Relaxed surfaces of Y6CN2 (C2/m)

Miller indices refer to the conventional cell with roughly a = 15.6 Å, b = 3.6 Å, c = 7.2 Å, beta = 104.1°. A slab's termination, or an adsorbate's site, needn't be the most stable one. Unless it was free, the lattice is the bulk crystal's, which may come from another functional.

A (20-1) slab (3 C, 6 N and 18 Y atoms), relaxed in r2SCAN:
27
Lattice="3.5484 0 0 1.7742 9.198 0 0 0 29.9393" pbc="T T F"
Y 1.774 1.033 7.615
Y 3.548 4.099 7.648
Y 1.774 7.115 7.654
N 3.548 6.09 9.046
C 1.774 9.188 8.98
N 1.774 3.084 9.052
Y 3.548 2.052 10.32
Y 1.774 5.095 10.324
Y 3.548 8.154 10.343
Y 1.774 3.034 13.626
Y 3.548 6.128 13.607
Y 1.774 9.19 13.629
N 3.548 1.992 14.964
C 1.774 5.095 14.97
N 3.548 8.199 14.975
Y 1.774 1 16.311
Y 3.548 4.062 16.332
Y 1.774 7.156 16.313
Y 3.548 2.036 19.596
Y 1.774 5.096 19.616
Y 3.548 8.139 19.619
N 3.548 4.1 20.893
N 1.774 7.106 20.887
C 1.774 1.003 20.959
Y 1.774 3.076 22.285
Y 3.548 6.091 22.291
Y 1.774 9.158 22.325

A (40-1) slab (3 C, 6 N and 18 Y atoms), relaxed in r2SCAN with the first 11 atoms held:
27
Lattice="3.5484 0 0 1.7742 14.5756 0 0 0 26.946" pbc="T T F"
Y 1.774 2.071 11.412
Y 1.774 10.864 11.772
N 3.548 0.618 12.231
Y 3.548 4.85 12.65
Y 3.548 13.697 13.024
N 1.774 3.353 13.443
Y 1.774 7.682 13.902
Y 3.548 1.9 14.262
C 3.548 6.182 14.718
Y 3.548 10.464 15.174
Y 1.774 4.682 15.534
Y 1.774 8.188 7.821
N 3.548 6.678 8.706
Y 3.548 10.946 8.886
Y 1.774 5.306 9.328
N 1.774 9.489 9.736
Y 1.774 13.862 10.135
Y 3.548 8.065 10.62
C 3.548 12.366 10.908
N 1.774 9.031 15.941
Y 1.774 13.242 16.322
Y 3.548 7.549 16.783
N 3.548 11.783 17.154
Y 1.774 1.484 17.67
Y 1.774 10.294 18.034
C 1.774 14.556 18.282
Y 3.548 13.12 19.16

A (10-1) slab (3 C, 6 N and 18 Y atoms), relaxed in r2SCAN:
27
Lattice="3.5484 0 0 0 15.4866 0 0 0 25.6853" pbc="T T F"
Y 0 7.741 7.882
Y 0 11.933 8.5
Y 1.774 4.644 8.755
N 0 9.806 8.767
C 1.774 7.036 9.357
Y 0 1.675 9.786
Y 1.774 9.437 10.13
N 0 4.115 10.327
Y 0 6.464 11.02
Y 1.774 14.255 11.123
N 1.774 1.29 11.381
Y 1.774 3.633 11.902
Y 0 11.596 12.645
C 0 13.995 12.843
Y 0 0.907 13.041
Y 1.774 8.87 13.783
N 1.774 11.213 14.304
Y 1.774 13.735 14.562
Y 0 6.039 14.665
N 0 8.388 15.358
Y 1.774 3.066 15.555
Y 0 10.828 15.899
C 1.774 5.467 16.328
N 0 2.697 16.918
Y 1.774 7.859 16.931
Y 0 0.57 17.185
Y 0 4.762 17.804

A (100) slab (2 C, 4 N and 12 Y atoms), relaxed in r2SCAN:
18
Lattice="3.5484 0 0 0 7.2368 0 0 0 28.1081" pbc="T T F"
Y 0 7.055 7.715
N 1.774 1.338 7.854
Y 0 3.073 7.884
C 0 3.179 10.25
Y 1.774 1.467 10.259
Y 1.774 4.891 10.326
Y 0 3.271 12.739
N 1.774 4.949 12.815
Y 0 6.602 12.889
Y 1.774 4.998 15.219
N 0 6.651 15.293
Y 1.774 1.092 15.369
Y 0 2.896 17.849
Y 0 6.709 17.782
C 1.774 1.184 17.858
Y 1.774 1.29 20.224
N 0 3.025 20.254
Y 1.774 4.545 20.394
